Relaxed structures from a DFT study of 3-hexyne adsorbed on β-Si3N4(0001) with 6.0 NH2 and 6.0 NH per nm²

They can include metastable forms and reference structures, such as a clean host or a free molecule. Learned potentials proposed many of the starting structures, and made any amorphous part.

A slab (C6H55N69Si45), relaxed in r2SCAN+rVV10 with the first 60 atoms held:
175
Lattice="13.1581 0 0 -6.5791 11.3953 0 0 0 33" pbc="T T F"
H 10.907 0.976 5
H 6.859 1.361 5
H 1.971 1.461 5
H 4.328 4.775 5
H 0.28 5.159 5
H 8.55 5.26 5
H -2.251 8.573 5
H 6.859 8.957 5
H 1.971 9.058 5
H 4.546 1.866 5.36
H -0.657 2.727 5.36
H 9.268 3.005 5.359
H -2.033 5.664 5.36
H 5.922 6.525 5.36
H 2.689 6.803 5.359
H 4.546 9.463 5.36
H -0.657 10.323 5.36
H -3.89 10.602 5.359
N 8.772 0 6.197
Si 10.487 0.212 6.197
Si 7.731 1.379 6.197
Si 1.52 2.207 6.197
N -0.203 2.392 6.197
N 4.609 2.426 6.197
N 8.752 2.779 6.197
N 2.193 3.798 6.197
Si 3.908 4.011 6.197
Si 1.152 5.177 6.197
Si 8.099 6.006 6.197
N -1.97 6.225 6.197
N 6.376 6.191 6.197
N 2.173 6.577 6.197
N -4.386 7.597 6.197
Si -2.672 7.809 6.197
Si 7.731 8.975 6.197
Si 1.52 9.804 6.197
N -0.203 9.989 6.197
N 4.609 10.023 6.197
N -4.406 10.375 6.197
N 4.386 0 7.649
N 10.985 1.02 7.649
N 1.97 1.372 7.649
N 6.782 1.406 7.649
Si 5.059 1.591 7.649
Si -1.152 2.42 7.649
Si 9.251 3.586 7.649
N -2.193 3.799 7.649
N 4.406 4.818 7.649
N 0.203 5.205 7.649
N 8.549 5.171 7.649
Si -1.52 5.389 7.649
Si 5.427 6.218 7.649
Si 2.672 7.384 7.649
N 4.386 7.597 7.649
N -2.173 8.617 7.649
N 1.97 8.969 7.649
N 6.782 9.003 7.649
Si 5.059 9.188 7.649
Si -1.152 10.017 7.649
Si -3.908 11.183 7.649
N 8.772 0 9.129
Si 10.493 0.2 9.102
Si 7.738 1.391 9.103
Si 1.506 2.208 9.102
N -0.219 2.392 9.095
N 4.618 2.413 9.096
N 8.76 2.793 9.096
N 2.193 3.799 9.131
Si 3.914 3.999 9.102
Si 1.158 5.189 9.102
Si 8.085 6.006 9.101
N -1.962 6.211 9.096
N 6.36 6.19 9.095
N 2.18 6.59 9.095
N -4.386 7.597 9.131
Si -2.665 7.797 9.102
Si 7.738 8.988 9.102
Si 1.506 9.805 9.101
N -0.219 9.989 9.094
N 4.617 10.01 9.094
N -4.398 10.39 9.095
N 4.387 0.002 10.649
N 10.992 1.001 10.556
N 1.954 1.379 10.556
N 6.797 1.422 10.558
Si 5.077 1.589 10.559
Si -1.163 2.407 10.556
Si 9.245 3.601 10.559
N 4.411 4.802 10.557
N 0.216 5.218 10.557
N 8.53 5.175 10.557
Si -1.505 5.385 10.557
Si 5.415 6.207 10.555
Si 2.665 7.4 10.557
N 4.384 7.596 10.647
N -2.168 8.6 10.556
N 1.952 8.973 10.555
N 6.795 9.018 10.556
Si 5.074 9.183 10.554
Si -1.164 10.006 10.555
Si -3.911 11.201 10.556
N 10.964 3.797 10.651
N -0.154 2.423 11.935
N 4.567 2.455 11.941
N 8.753 2.725 11.945
N 6.42 6.224 11.937
N -2.019 6.251 11.939
N 2.17 6.528 11.941
N -0.159 10.016 11.937
N 4.559 10.044 11.936
N -4.404 10.325 11.938
Si 10.479 0.224 12.02
Si 7.724 1.359 12.023
Si 1.54 2.211 12.019
Si 3.899 4.027 12.021
Si 1.144 5.162 12.021
Si 8.115 6.014 12.014
Si -2.681 7.825 12.019
Si 7.725 8.963 12.017
Si 1.536 9.807 12.015
N 2.195 3.801 12.185
N -4.386 7.601 12.181
N 2.195 11.394 12.173
H 4.155 1.822 12.626
H 9.521 2.666 12.616
H -0.498 3.093 12.621
H -2.433 5.619 12.624
H 2.924 6.487 12.626
H 6.081 6.903 12.617
H 4.137 9.409 12.613
H -3.647 10.28 12.62
H -0.496 10.697 12.616
N 10.928 1.12 13.423
N 6.734 1.272 13.434
N 2.098 1.379 13.429
N 4.338 4.932 13.429
N 0.141 5.09 13.43
N 8.668 5.177 13.424
N -2.242 8.725 13.428
N 6.724 8.898 13.425
N 2.088 8.987 13.436
H 11.913 1.31 13.542
H 8.351 4.222 13.522
H 6.063 9.652 13.55
H 1.784 0.428 13.56
H 6.065 2.007 13.607
H 5.319 5.135 13.559
H -0.525 5.837 13.565
H 1.759 8.043 13.584
H -1.263 8.935 13.56
H 10.509 0.789 14.285
H 7.21 0.979 14.276
H 2.026 1.914 14.283
H 3.911 4.602 14.283
H 0.637 4.877 14.284
H 8.545 5.696 14.282
H -2.671 8.4 14.283
H 7.222 8.702 14.283
H 1.993 9.549 14.272
H 8.629 2.713 15.043
H 4.284 9.566 15.002
H 11.073 3.101 15.297
H 10.169 4.492 15.888
C 9.092 2.618 16.031
C 10.385 3.439 16.072
C 4.5 9.556 16.07
C 9.308 1.208 16.319
H 5.371 10.188 16.253
H 4.744 8.531 16.351
C 9.534 0.048 16.565
H 8.369 3.022 16.748
H 2.428 9.416 16.672
C 3.292 10.06 16.868
H 10.872 3.343 17.043
H 3.493 9.971 17.941

A slab (C6H55N69Si45), relaxed in r2SCAN+rVV10 with the first 60 atoms held:
175
Lattice="13.1581 0 0 -6.5791 11.3953 0 0 0 33" pbc="T T F"
H 10.907 0.976 5
H 6.859 1.361 5
H 1.971 1.461 5
H 4.328 4.775 5
H 0.28 5.159 5
H 8.55 5.26 5
H -2.251 8.573 5
H 6.859 8.957 5
H 1.971 9.058 5
H 4.546 1.866 5.36
H -0.657 2.727 5.36
H 9.268 3.005 5.359
H -2.033 5.664 5.36
H 5.922 6.525 5.36
H 2.689 6.803 5.359
H 4.546 9.463 5.36
H -0.657 10.323 5.36
H -3.89 10.602 5.359
N 8.772 0 6.197
Si 10.487 0.212 6.197
Si 7.731 1.379 6.197
Si 1.52 2.207 6.197
N -0.203 2.392 6.197
N 4.609 2.426 6.197
N 8.752 2.779 6.197
N 2.193 3.798 6.197
Si 3.908 4.011 6.197
Si 1.152 5.177 6.197
Si 8.099 6.006 6.197
N -1.97 6.225 6.197
N 6.376 6.191 6.197
N 2.173 6.577 6.197
N -4.386 7.597 6.197
Si -2.672 7.809 6.197
Si 7.731 8.975 6.197
Si 1.52 9.804 6.197
N -0.203 9.989 6.197
N 4.609 10.023 6.197
N -4.406 10.375 6.197
N 4.386 0 7.649
N 10.985 1.02 7.649
N 1.97 1.372 7.649
N 6.782 1.406 7.649
Si 5.059 1.591 7.649
Si -1.152 2.42 7.649
Si 9.251 3.586 7.649
N -2.193 3.799 7.649
N 4.406 4.818 7.649
N 0.203 5.205 7.649
N 8.549 5.171 7.649
Si -1.52 5.389 7.649
Si 5.427 6.218 7.649
Si 2.672 7.384 7.649
N 4.386 7.597 7.649
N -2.173 8.617 7.649
N 1.97 8.969 7.649
N 6.782 9.003 7.649
Si 5.059 9.188 7.649
Si -1.152 10.017 7.649
Si -3.908 11.183 7.649
N 8.772 0 9.131
Si 10.493 0.201 9.102
Si 7.738 1.39 9.102
Si 1.505 2.208 9.102
N -0.22 2.392 9.095
N 4.618 2.413 9.095
N 8.76 2.792 9.095
N 2.193 3.799 9.131
Si 3.914 3.998 9.102
Si 1.159 5.189 9.102
Si 8.085 6.006 9.103
N -1.962 6.211 9.096
N 6.36 6.189 9.095
N 2.181 6.59 9.095
N -4.386 7.596 9.129
Si -2.665 7.797 9.101
Si 7.738 8.987 9.101
Si 1.506 9.805 9.102
N -0.218 9.988 9.095
N 4.617 10.01 9.095
N -4.399 10.389 9.094
N 10.99 1.003 10.557
N 1.953 1.377 10.556
N 6.796 1.418 10.557
Si 5.076 1.585 10.556
Si -1.164 2.409 10.557
Si 9.245 3.602 10.558
N 4.411 4.8 10.556
N 0.216 5.219 10.558
N 8.53 5.175 10.558
Si -1.504 5.387 10.559
Si 5.416 6.207 10.556
Si 2.668 7.4 10.557
N 4.387 7.597 10.649
N -2.168 8.599 10.554
N 1.953 8.973 10.557
N 6.794 9.017 10.555
Si 5.075 9.185 10.556
Si -1.162 10.003 10.557
Si -3.911 11.199 10.554
N -2.192 11.394 10.648
N -2.193 3.8 10.651
N -0.158 2.419 11.939
N 4.561 2.449 11.938
N 8.753 2.723 11.938
N 6.42 6.222 11.939
N -2.014 6.255 11.943
N 2.177 6.522 11.939
N -0.158 10.009 11.941
N 4.566 10.049 11.939
N -4.405 10.325 11.936
Si 10.477 0.226 12.021
Si 7.724 1.361 12.02
Si 1.536 2.207 12.019
Si 3.896 4.021 12.016
Si 1.146 5.16 12.02
Si 8.117 6.008 12.023
Si -2.685 7.827 12.016
Si 7.725 8.963 12.016
Si 1.538 9.804 12.021
N 2.193 3.796 12.184
N -4.388 7.599 12.172
N 2.193 11.393 12.185
H 4.143 1.816 12.618
H 9.506 2.684 12.624
H -0.498 3.095 12.622
H -2.443 5.622 12.618
H 2.932 6.481 12.623
H 6.085 6.915 12.606
H 4.158 9.417 12.627
H -3.647 10.278 12.616
H -0.502 10.679 12.627
N 10.917 1.126 13.43
N 6.722 1.291 13.428
N 2.097 1.376 13.428
N 4.349 4.917 13.427
N 0.146 5.093 13.428
N 8.677 5.185 13.432
N -2.267 8.737 13.424
N 6.738 8.897 13.434
N 2.099 8.971 13.431
H 5.34 5.088 13.534
H 1.787 0.423 13.559
H 11.897 1.33 13.565
H 6.055 2.038 13.557
H 8.372 4.232 13.567
H -0.52 5.84 13.558
H 1.778 8.022 13.565
H -1.293 8.921 13.612
H 6.086 9.657 13.574
H 10.483 0.804 14.284
H 7.222 1.091 14.283
H 2.024 1.91 14.283
H 3.948 4.556 14.282
H 0.638 4.881 14.285
H 8.614 5.722 14.289
H -2.77 8.459 14.255
H 7.266 8.698 14.276
H 2.031 9.509 14.283
H 6.061 6.676 14.872
H -2.212 6.259 15.098
C 6.2 6.707 15.956
H 5.515 8.756 16.148
C -2.09 6.279 16.181
C 7.604 6.953 16.247
H 5.924 5.717 16.335
H 4.233 7.547 16.263
H -1.041 6.474 16.408
C 8.765 7.167 16.501
C 5.264 7.769 16.54
H -2.661 8.347 16.479
H -2.351 5.29 16.558
C -2.983 7.354 16.812
H 5.34 7.804 17.627
H -2.854 7.35 17.899

A slab (C6H55N69Si45), relaxed in r2SCAN+rVV10 with the first 60 atoms held:
175
Lattice="13.1581 0 0 -6.5791 11.3953 0 0 0 33" pbc="T T F"
H 10.907 0.976 5
H 6.859 1.361 5
H 1.971 1.461 5
H 4.328 4.775 5
H 0.28 5.159 5
H 8.55 5.26 5
H -2.251 8.573 5
H 6.859 8.957 5
H 1.971 9.058 5
H 4.546 1.866 5.36
H -0.657 2.727 5.36
H 9.268 3.005 5.359
H -2.033 5.664 5.36
H 5.922 6.525 5.36
H 2.689 6.803 5.359
H 4.546 9.463 5.36
H -0.657 10.323 5.36
H -3.89 10.602 5.359
N 8.772 0 6.197
Si 10.487 0.212 6.197
Si 7.731 1.379 6.197
Si 1.52 2.207 6.197
N -0.203 2.392 6.197
N 4.609 2.426 6.197
N 8.752 2.779 6.197
N 2.193 3.798 6.197
Si 3.908 4.011 6.197
Si 1.152 5.177 6.197
Si 8.099 6.006 6.197
N -1.97 6.225 6.197
N 6.376 6.191 6.197
N 2.173 6.577 6.197
N -4.386 7.597 6.197
Si -2.672 7.809 6.197
Si 7.731 8.975 6.197
Si 1.52 9.804 6.197
N -0.203 9.989 6.197
N 4.609 10.023 6.197
N -4.406 10.375 6.197
N 4.386 0 7.649
N 10.985 1.02 7.649
N 1.97 1.372 7.649
N 6.782 1.406 7.649
Si 5.059 1.591 7.649
Si -1.152 2.42 7.649
Si 9.251 3.586 7.649
N -2.193 3.799 7.649
N 4.406 4.818 7.649
N 0.203 5.205 7.649
N 8.549 5.171 7.649
Si -1.52 5.389 7.649
Si 5.427 6.218 7.649
Si 2.672 7.384 7.649
N 4.386 7.597 7.649
N -2.173 8.617 7.649
N 1.97 8.969 7.649
N 6.782 9.003 7.649
Si 5.059 9.188 7.649
Si -1.152 10.017 7.649
Si -3.908 11.183 7.649
N 8.772 0 9.132
Si 10.493 0.2 9.102
Si 7.738 1.39 9.102
Si 1.506 2.208 9.102
N -0.219 2.392 9.095
N 4.617 2.413 9.095
N 8.76 2.792 9.095
N 2.193 3.799 9.131
Si 3.914 3.999 9.103
Si 1.158 5.189 9.103
Si 8.085 6.007 9.101
N -1.961 6.211 9.095
N 6.36 6.19 9.095
N 2.181 6.591 9.096
N -4.386 7.597 9.13
Si -2.665 7.797 9.102
Si 7.738 8.988 9.102
Si 1.506 9.805 9.101
N -0.219 9.988 9.095
N 4.617 10.01 9.095
N -4.399 10.389 9.095
N 4.385 -0.001 10.649
N 10.99 1.004 10.556
N 1.952 1.377 10.557
N 6.794 1.421 10.556
Si 5.074 1.586 10.556
Si -1.163 2.409 10.557
Si 9.247 3.601 10.556
N 4.411 4.801 10.558
N 0.216 5.219 10.558
N 8.533 5.174 10.554
Si -1.505 5.387 10.559
Si 5.417 6.206 10.558
Si 2.668 7.4 10.558
N -2.169 8.599 10.556
N 1.953 8.973 10.556
N 6.795 9.018 10.556
Si 5.077 9.185 10.557
Si -1.165 10.004 10.556
Si -3.913 11.199 10.557
N -2.193 3.799 10.65
N 4.387 7.597 10.654
N -0.157 2.42 11.94
N 4.559 2.448 11.938
N 8.754 2.725 11.94
N 6.423 6.216 11.938
N -2.017 6.253 11.94
N 2.175 6.524 11.941
N -0.158 10.016 11.938
N 4.564 10.053 11.938
N -4.409 10.326 11.939
Si 10.477 0.229 12.019
Si 7.722 1.363 12.018
Si 1.537 2.209 12.02
Si 3.9 4.023 12.021
Si 1.145 5.16 12.021
Si 8.118 6.009 12.014
Si -2.684 7.825 12.021
Si 7.722 8.962 12.021
Si 1.537 9.809 12.015
N 8.772 0.001 12.183
N 2.194 3.799 12.184
N -4.388 7.599 12.177
H 4.133 1.815 12.615
H 9.515 2.672 12.617
H -0.497 3.098 12.621
H -2.433 5.624 12.627
H 2.932 6.472 12.621
H 6.086 6.891 12.624
H 4.153 9.421 12.624
H -3.654 10.282 12.623
H -0.497 10.692 12.62
N 10.914 1.13 13.429
N 6.717 1.287 13.422
N 2.099 1.379 13.429
N 4.343 4.916 13.432
N 0.144 5.092 13.43
N 8.682 5.181 13.424
N -2.248 8.727 13.428
N 6.724 8.889 13.425
N 2.095 8.975 13.426
H 6.033 2.02 13.544
H 8.38 4.22 13.518
H 1.786 0.428 13.567
H 11.893 1.337 13.565
H 5.321 5.126 13.576
H -0.525 5.837 13.564
H 1.766 8.028 13.554
H -1.269 8.931 13.571
H 6.068 9.636 13.593
H 10.479 0.811 14.283
H 7.208 1.091 14.283
H 2.042 1.916 14.282
H 3.93 4.569 14.287
H 0.638 4.877 14.285
H 8.49 5.702 14.27
H -2.692 8.415 14.28
H 7.164 8.563 14.273
H 1.999 9.515 14.276
H 4.436 7.556 14.502
H 7.095 3.491 15.254
C 4.532 7.547 15.592
H 2.926 6.116 15.865
H 4.759 8.578 15.886
C 5.634 6.681 15.98
H 2.409 7.802 15.964
C 3.208 7.107 16.225
C 7.172 3.536 16.34
C 6.501 5.926 16.348
H 8.488 5.246 16.432
H 7.953 2.844 16.661
H 6.22 3.205 16.758
C 7.495 4.962 16.798
H 3.29 7.063 17.312
H 7.561 4.995 17.89

A slab (C6H55N69Si45), relaxed in r2SCAN+rVV10 with the first 60 atoms held:
175
Lattice="13.1581 0 0 -6.5791 11.3953 0 0 0 33" pbc="T T F"
H 10.907 0.976 5
H 6.859 1.361 5
H 1.971 1.461 5
H 4.328 4.775 5
H 0.28 5.159 5
H 8.55 5.26 5
H -2.251 8.573 5
H 6.859 8.957 5
H 1.971 9.058 5
H 4.546 1.866 5.36
H -0.657 2.727 5.36
H 9.268 3.005 5.359
H -2.033 5.664 5.36
H 5.922 6.525 5.36
H 2.689 6.803 5.359
H 4.546 9.463 5.36
H -0.657 10.323 5.36
H -3.89 10.602 5.359
N 8.772 0 6.197
Si 10.487 0.212 6.197
Si 7.731 1.379 6.197
Si 1.52 2.207 6.197
N -0.203 2.392 6.197
N 4.609 2.426 6.197
N 8.752 2.779 6.197
N 2.193 3.798 6.197
Si 3.908 4.011 6.197
Si 1.152 5.177 6.197
Si 8.099 6.006 6.197
N -1.97 6.225 6.197
N 6.376 6.191 6.197
N 2.173 6.577 6.197
N -4.386 7.597 6.197
Si -2.672 7.809 6.197
Si 7.731 8.975 6.197
Si 1.52 9.804 6.197
N -0.203 9.989 6.197
N 4.609 10.023 6.197
N -4.406 10.375 6.197
N 4.386 0 7.649
N 10.985 1.02 7.649
N 1.97 1.372 7.649
N 6.782 1.406 7.649
Si 5.059 1.591 7.649
Si -1.152 2.42 7.649
Si 9.251 3.586 7.649
N -2.193 3.799 7.649
N 4.406 4.818 7.649
N 0.203 5.205 7.649
N 8.549 5.171 7.649
Si -1.52 5.389 7.649
Si 5.427 6.218 7.649
Si 2.672 7.384 7.649
N 4.386 7.597 7.649
N -2.173 8.617 7.649
N 1.97 8.969 7.649
N 6.782 9.003 7.649
Si 5.059 9.188 7.649
Si -1.152 10.017 7.649
Si -3.908 11.183 7.649
N 8.772 0 9.132
Si 10.494 0.201 9.102
Si 7.738 1.391 9.102
Si 1.506 2.208 9.102
N -0.219 2.392 9.095
N 4.618 2.413 9.096
N 8.76 2.792 9.095
N 2.193 3.798 9.129
Si 3.914 3.998 9.102
Si 1.159 5.188 9.101
Si 8.085 6.006 9.103
N -1.962 6.211 9.095
N 6.36 6.189 9.096
N 2.181 6.59 9.094
N -4.386 7.596 9.132
Si -2.665 7.798 9.102
Si 7.738 8.987 9.102
Si 1.506 9.805 9.102
N -0.219 9.989 9.095
N 4.618 10.01 9.095
N -4.398 10.388 9.094
N 10.992 1.003 10.557
N 1.951 1.375 10.554
N 6.796 1.421 10.557
Si 5.076 1.589 10.559
Si -1.162 2.409 10.557
Si 9.247 3.601 10.556
N -2.193 3.799 10.649
N 4.412 4.8 10.556
N 0.215 5.218 10.556
N 8.531 5.173 10.557
Si -1.504 5.386 10.556
Si 5.416 6.205 10.558
Si 2.668 7.4 10.554
N 4.387 7.596 10.648
N -2.167 8.598 10.558
N 1.953 8.973 10.556
N 6.794 9.014 10.556
Si 5.075 9.182 10.556
Si -1.163 10.006 10.557
Si -3.912 11.199 10.555
N 4.386 0.002 10.651
N -0.156 2.422 11.939
N 4.568 2.456 11.944
N 8.758 2.723 11.939
N -2.015 6.249 11.941
N 6.42 6.213 11.941
N 2.177 6.524 11.935
N -0.156 10.017 11.939
N 4.561 10.047 11.938
N -4.402 10.313 11.932
Si 10.478 0.226 12.018
Si 7.726 1.362 12.019
Si 1.54 2.206 12.021
Si 3.896 4.027 12.021
Si 1.147 5.161 12.015
Si 8.115 6.004 12.021
Si -2.682 7.822 12.02
Si 7.724 8.955 12.018
Si 1.538 9.805 12.019
N 8.774 -0.001 12.186
N 2.193 3.798 12.175
N 8.772 7.592 12.186
H 4.13 1.823 12.615
H 9.513 2.68 12.622
H -0.494 3.099 12.622
H -2.432 5.616 12.623
H 2.937 6.475 12.612
H 6.079 6.887 12.625
H 4.143 9.414 12.619
H -3.647 10.271 12.616
H -0.495 10.696 12.62
N 10.927 1.122 13.431
N 6.724 1.294 13.427
N 2.106 1.364 13.41
N 4.31 4.935 13.43
N 0.162 5.107 13.438
N 8.675 5.17 13.43
N -2.241 8.726 13.428
N 6.722 8.892 13.427
N 2.1 8.972 13.426
H 1.803 0.408 13.533
H 11.913 1.314 13.548
H 6.048 2.035 13.55
H 8.359 4.22 13.562
H 5.277 5.15 13.618
H -0.501 5.862 13.554
H 1.794 8.018 13.555
H -1.259 8.93 13.557
H 6.052 9.637 13.552
H 10.524 0.761 14.284
H 7.219 1.092 14.284
H 2.093 1.882 14.28
H 3.793 4.695 14.264
H 0.708 4.97 14.28
H 8.604 5.706 14.284
H -2.666 8.397 14.284
H 7.22 8.693 14.284
H 2.033 9.502 14.283
H -0.206 3.193 15.229
H 4.308 0.766 15.341
H 4.697 3.21 15.658
H -0.124 0.77 15.867
C 0.108 2.896 16.236
C 4.599 1.156 16.317
C 1.562 2.901 16.314
H 5.679 1.042 16.423
C 4.207 2.633 16.45
C 2.766 2.826 16.379
H 11.584 1.561 16.505
C -0.485 1.523 16.569
H -0.297 3.651 16.916
H 4.111 0.558 17.088
H 4.58 3.035 17.397
H -0.206 1.212 17.576

The free adsorbate (C6H10), relaxed in r2SCAN+rVV10:
16
C6H10
C 1.002 -2.553 -0.159
C -0.249 -2.067 0.58
C -0.545 -0.667 0.325
C -0.772 0.493 0.09
C -1.013 1.901 -0.182
C 0.279 2.721 -0.246
H 0.88 -2.439 -1.236
H 1.191 -3.604 0.06
H 1.875 -1.974 0.143
H -0.122 -2.22 1.657
H -1.109 -2.678 0.286
H -1.557 1.999 -1.127
H -1.671 2.311 0.591
H 0.819 2.661 0.699
H 0.057 3.769 -0.452
H 0.935 2.346 -1.031
